Relaxed structures: Ge/Al0.1875Ga0.8125As0.75Sb0.25 on GaAs(110)

Each layer is strained to the substrate's lattice, and an alloy is one quasirandom cell.

Bulk Al0.1875Ga0.8125As0.75Sb0.25, strained in its (110) plane (3 Al, 12 As, 13 Ga and 4 Sb atoms), relaxed in r2SCAN+rVV10:
32
Lattice="7.9917 0 0 0 11.302 0 0 0 8.2725" pbc="T T T"
Ga 4.017 0.01 1.054
As 2.013 4.214 1.098
As 5.975 4.194 1.079
Ga 4.006 5.621 1.145
Ga 7.977 5.595 1.126
As 2.016 9.896 1.078
As 5.979 9.892 1.082
Ga 7.975 11.24 1.134
Al 2.001 2.711 3.007
As 4.012 1.37 3.088
As 7.973 1.375 3.082
Ga 5.987 2.789 3.097
As 4.006 7.083 3.085
As 7.974 7.075 3.085
Al 2.007 8.471 3.101
Ga 5.978 8.483 3.087
Sb 2.008 4.194 5.133
As 5.973 4.194 5.123
Ga 4.084 5.692 5.058
Ga 7.894 5.668 5.074
As 2.014 9.899 5.121
As 5.981 9.902 5.119
Ga 0 11.269 5.065
Ga 3.998 0.031 5.152
Ga 5.911 2.904 7.24
Sb 4.013 7.072 7.25
Sb 7.972 7.071 7.25
Ga 1.996 8.649 7.234
Ga 5.994 8.678 7.247
As 4.018 1.368 7.256
Sb 7.982 1.373 7.252
Al 2.108 2.849 7.357

A superlattice of the two layers (6 Al, 24 As, 26 Ga, 64 Ge and 8 Sb atoms), relaxed in r2SCAN:
128
Lattice="7.9917 0 0 0 11.302 0 0 0 32.5323" pbc="T T T"
Ge 4.003 0.069 1.045
Ge 2.021 4.243 1.04
Ge 5.969 4.246 0.984
Ge 2.011 9.951 0.978
Ge 5.981 9.954 1.023
Ge 0 5.616 1.098
Ge 3.995 5.661 1.142
Ge 7.986 0 1.158
Ge 3.991 1.509 3.029
Ge 5.993 2.901 3.028
Ge 0.001 7.137 3.019
Ge 5.987 8.544 3.022
Ge 2.004 8.555 2.999
Ge 0.005 1.506 3.07
Ge 1.998 2.914 3.075
Ge 3.994 7.146 3.066
Ge 3.995 0.059 5.01
Ge 7.991 0.069 5.045
Ge 5.996 4.317 5.029
Ge 0 5.736 5.033
Ge 1.993 9.953 5.018
Ge 5.997 9.953 5.028
Ge 1.994 4.32 5.063
Ge 3.995 5.724 5.053
Ge 3.995 1.48 7.015
Ge 7.99 1.483 7.04
Ge 1.996 2.896 7.046
Ge 5.993 2.898 7.031
Ge 3.996 7.139 7.042
Ge 7.989 7.14 7.035
Ge 1.997 8.551 7.032
Ge 5.992 8.552 7.038
Ge 3.995 0.074 9.022
Ge 7.989 0.071 9.033
Ge 1.998 4.307 9.043
Ge 5.991 4.307 9.039
Ge 3.994 5.722 9.034
Ge 7.99 5.721 9.029
Ge 1.997 9.962 9.037
Ge 5.992 9.962 9.039
Ge 3.995 1.479 11.028
Ge 7.989 1.48 11.028
Ge 1.996 2.891 11.038
Ge 5.992 2.894 11.045
Ge 3.995 7.134 11.029
Ge 7.989 7.134 11.027
Ge 1.997 8.549 11.044
Ge 5.991 8.549 11.041
Ge 3.996 0.079 13.036
Ge 7.989 0.079 13.027
Ge 1.997 4.315 13.025
Ge 5.992 4.314 13.047
Ge -0.001 5.728 13.026
Ge 3.993 5.727 13.023
Ge 1.996 9.967 13.049
Ge 5.992 9.965 13.044
Ge 5.993 2.844 15.017
Ge 1.996 2.851 14.983
Ge 1.997 8.489 15.013
Ge 5.992 8.477 14.997
Ge 0.002 1.436 15.053
Ge 3.991 1.436 15.072
Ge 0 7.076 15.061
Ge 3.992 7.075 15.053
As 1.995 4.188 17.035
Ga 3.999 5.621 16.999
Ga 7.987 5.63 17.018
As 5.995 9.832 17.038
Ga 4.001 11.252 17.008
Ga 7.983 11.254 16.975
As 5.995 4.189 17.078
As 1.994 9.828 17.077
Al 1.999 2.631 18.926
As 7.97 1.29 19.01
As 4.01 7.011 19.016
As 4.014 1.287 19.056
Ga 5.989 2.719 19.058
As 7.974 7.005 19.057
Al 2.002 8.392 19.089
Ga 5.987 8.423 19.053
Ga 4.082 5.623 20.992
Ga 7.894 5.586 21.028
Ga 0.001 11.202 21.008
Sb 2.011 4.115 21.056
As 5.969 4.122 21.08
As 2.017 9.836 21.085
As 5.979 9.841 21.078
Ga 3.998 11.274 21.123
As 4.019 1.302 23.22
Sb 7.987 1.305 23.198
Ga 5.914 2.831 23.191
Sb 4.014 6.998 23.192
Sb 7.975 6.996 23.2
Ga 1.998 8.575 23.184
Ga 5.995 8.603 23.195
Al 2.112 2.781 23.293
As 2.015 4.142 25.307
As 5.978 4.126 25.292
Ga 7.981 5.523 25.347
As 2.017 9.822 25.293
As 5.981 9.821 25.298
Ga 4.016 11.238 25.28
Ga 4.008 5.549 25.363
Ga 7.978 11.169 25.353
Al 2.003 2.643 27.218
As 4.013 1.303 27.305
As 7.976 1.304 27.305
Ga 5.989 2.718 27.299
As 4.006 7.007 27.309
As 7.979 6.997 27.308
Al 2.007 8.394 27.302
Ga 5.982 8.405 27.293
As 5.974 4.117 29.318
Ga 4.085 5.611 29.284
Ga 7.893 5.587 29.297
As 2.014 9.821 29.309
As 5.983 9.818 29.317
Ga 7.99 11.184 29.283
Sb 2.007 4.115 29.351
Ga 4.002 11.245 29.351
As 4.03 1.325 31.438
Sb 7.97 7.055 31.444
Sb 7.974 1.344 31.456
Ga 5.904 2.9 31.469
Sb 4.017 7.058 31.454
Ga 1.996 8.644 31.458
Ga 5.995 8.686 31.496
Al 2.119 2.799 31.596
